Relaxed point defects in TmCl3I3Cu3 (C2/m)

Each is one defect in a periodic cell, named by the atoms that it adds and removes. Nearby atoms may have rearranged, and its site needn't be the most stable one. Unless it was free, the lattice is the bulk crystal's, which may come from another functional.

One interstitial H atom (Cl18Cu18HI18Tm6, charge +1), loosely relaxed in r2SCAN+rVV10:
61
Lattice="-10.4622 -6.0416 0.0017 -10.4622 6.0416 0.0017 2.329 0 -13.153" pbc="T T T"
Cl -9.444 -3.71 -11.763
Cl -12.924 -2.182 -11.763
Cl -5.952 -2.174 -11.786
Cl -15.973 0.08 -11.759
Cl -9.028 0.067 -11.763
Cl -2.043 0.079 -11.753
Cl -5.955 2.336 -11.76
Cl -12.984 2.379 -11.723
Cl -9.452 3.844 -11.746
I -15.092 -1.978 -8.569
I -7.996 -2.014 -8.553
I -18.578 -0.05 -8.586
I -11.494 -0.021 -8.594
I -4.614 0.025 -8.601
H -13.857 0.982 -8.628
I -11.603 -4.023 -8.522
I -8.076 2.003 -8.522
I -15.262 2.124 -8.541
I -11.6 4.031 -8.506
Cu -10.329 -2.04 -7.268
Cu -3.442 -1.941 -7.273
Cu -13.761 -0.115 -7.313
Cu -3.482 2.032 -7.322
Cu -10.385 2.066 -7.261
Cu -6.937 4.03 -7.257
Cu -6.894 0.039 -7.22
Cu 0.067 0.009 -7.204
Cu -8.74 -4.046 -6.978
Cu -15.048 -2.045 -5.968
Cu -11.514 0.042 -5.994
Cu -4.578 0.046 -5.995
Cu -15.013 2.029 -5.977
Cu -11.328 -4.023 -5.921
Cu -8.065 -1.875 -5.912
Cu -18.593 -0.157 -5.928
Cu -8.063 2.009 -5.927
Cu -11.588 4.045 -5.915
I -6.939 -4.037 -4.914
I -3.47 -1.989 -4.696
I -10.402 -1.918 -4.655
I -13.884 0.037 -4.743
I -10.398 2.04 -4.682
I -3.337 2.034 -4.749
I -6.869 4.014 -4.664
I -6.864 0.043 -4.625
I 0.044 -0.035 -4.569
Cl -9.178 -3.718 -1.484
Cl -12.658 -2.191 -1.482
Cl -5.657 -2.21 -1.496
Cl -16.556 0.068 -1.478
Cl -9.587 0.077 -1.465
Cl -2.619 0.06 -1.467
Cl -12.668 2.316 -1.451
Cl -5.681 2.316 -1.467
Cl -9.17 3.857 -1.465
Tm -6.989 -3.953 -0.076
Tm -13.956 -3.96 -0.043
Tm -17.44 -1.944 -0.045
Tm -10.476 -1.944 -0.05
Tm -3.5 -1.943 -0.027
Tm -10.474 2.087 -0.032

One interstitial H atom (Cl18Cu18HI18Tm6, charge -1), loosely relaxed in r2SCAN+rVV10:
61
Lattice="-10.4622 -6.0416 0.0017 -10.4622 6.0416 0.0017 2.329 0 -13.153" pbc="T T T"
Tm -4.625 -4.016 -13.15
Tm -8.159 -1.974 -13.149
Cl -9.604 -3.614 -11.757
Cl -15.779 -0.043 -11.754
Cl -9.019 0.088 -11.763
Cl -12.874 2.318 -11.761
Cl -9.406 3.869 -11.759
Cl -5.968 -2.262 -11.704
Cl -1.904 0.034 -11.681
Cl -6.013 2.41 -11.673
Cl -13.124 -2.58 -11.388
I -4.655 0.007 -8.554
I -8.14 -2.011 -8.506
I -18.608 -0.006 -8.507
I -11.648 -0.014 -8.546
I -15.105 2.001 -8.487
I -8.14 2.007 -8.485
I -11.614 4.028 -8.487
I -11.606 -4.066 -8.439
I -15.12 -2.004 -8.449
Cu -3.49 -1.993 -7.255
Cu -6.978 -4.022 -7.242
Cu -10.474 -1.999 -7.246
Cu -13.941 0.008 -7.17
Cu -6.969 0 -7.213
Cu 0.011 -0.015 -7.159
Cu -10.479 1.993 -7.247
Cu -3.482 2.018 -7.237
Cu -6.98 4.036 -7.218
Cu -11.631 0 -5.954
Cu -4.659 0.012 -5.974
Cu -11.631 -4.046 -5.869
Cu -15.106 -1.991 -5.884
Cu -8.125 -1.992 -5.92
Cu -18.597 -0.006 -5.91
Cu -15.11 2.011 -5.902
Cu -8.118 2.003 -5.905
Cu -11.62 4.029 -5.905
I -6.981 -4.012 -4.665
I -10.455 -1.996 -4.669
I -3.494 -1.987 -4.673
I -10.457 2.013 -4.666
I -13.932 0.023 -4.59
I -6.96 0.004 -4.621
I 0.009 -0.001 -4.58
I -3.511 2.017 -4.64
I -6.971 4.03 -4.626
Cl -12.517 -2.239 -1.565
Cl -16.633 0.135 -1.563
Cl -2.667 0.114 -1.486
Cl -12.591 2.38 -1.464
Cl -9.054 3.799 -1.486
Cl -9.163 -3.759 -1.402
Cl -5.673 -2.211 -1.432
Cl -9.562 0.039 -1.425
Cl -6.099 1.549 -1.108
H -15.233 -2.203 -0.871
Tm -14.18 -3.82 -0.158
Tm -17.17 -2.095 -0.155
Tm -3.466 -1.886 -0.03
Tm -10.387 2.113 -0.026

One interstitial H atom (Cl18Cu18HI18Tm6, atomic moments summing to 0.7 μB), loosely relaxed in r2SCAN+rVV10:
61
Lattice="-10.4622 -6.0416 0.0017 -10.4622 6.0416 0.0017 2.329 0 -13.153" pbc="T T T"
Tm -15.096 -1.951 -13.111
Cl -16.219 0.067 -11.875
Cl -5.922 -2.153 -11.763
Cl -9.406 -3.731 -11.729
Cl -12.909 -2.263 -11.689
Cl -2 0.046 -11.724
Cl -8.989 0.053 -11.731
Cl -5.947 2.303 -11.711
Cl -12.915 2.389 -11.724
Cl -9.423 3.84 -11.736
H -13.824 0.108 -10.335
Cu -13.885 0.193 -8.792
I -11.61 -3.995 -8.465
I -15.11 -2.046 -8.48
I -8.054 -1.945 -8.468
I -18.548 -0.007 -8.503
I -11.371 0.032 -8.546
I -4.617 0.072 -8.494
I -15.286 2.235 -8.517
I -8.068 2.064 -8.413
I -11.587 4.075 -8.432
Cu -10.371 -2.004 -7.174
Cu -3.463 -1.96 -7.224
Cu 0.077 0.045 -7.153
Cu -3.438 2.039 -7.18
Cu -10.4 2.103 -7.168
Cu -6.908 0.056 -7.136
Cu -6.922 4.084 -7.149
Cu -8.736 -4.005 -6.936
Cu -11.525 0.065 -5.983
Cu -15.048 2.06 -5.998
Cu -11.395 -4.003 -5.869
Cu -15.078 -2.056 -5.89
Cu -4.589 0.037 -5.901
Cu -8.112 -1.851 -5.822
Cu -18.609 -0.108 -5.836
Cu -8.07 2.043 -5.821
Cu -11.628 4.056 -5.844
I -13.892 0.045 -4.93
I -6.951 -4.004 -4.845
I -3.487 -1.991 -4.626
I -10.453 -1.908 -4.578
I -3.376 2.039 -4.626
I -10.419 2.056 -4.602
I -6.89 4.057 -4.562
I 0.014 -0.007 -4.519
I -6.889 0.059 -4.541
Cl -9.129 -3.699 -1.466
Cl -5.66 -2.219 -1.46
Cl -12.649 -2.182 -1.417
Cl -9.551 0.06 -1.43
Cl -2.579 0.065 -1.444
Cl -12.629 2.294 -1.437
Cl -5.671 2.302 -1.402
Cl -9.112 3.802 -1.444
Cl -16.445 0.048 -1.341
Tm -13.929 -3.978 -0.002
Tm -6.964 -3.971 0.002
Tm -10.443 -1.958 -0.017
Tm -3.469 -1.959 -0.038
Tm -10.448 2.068 -0.004
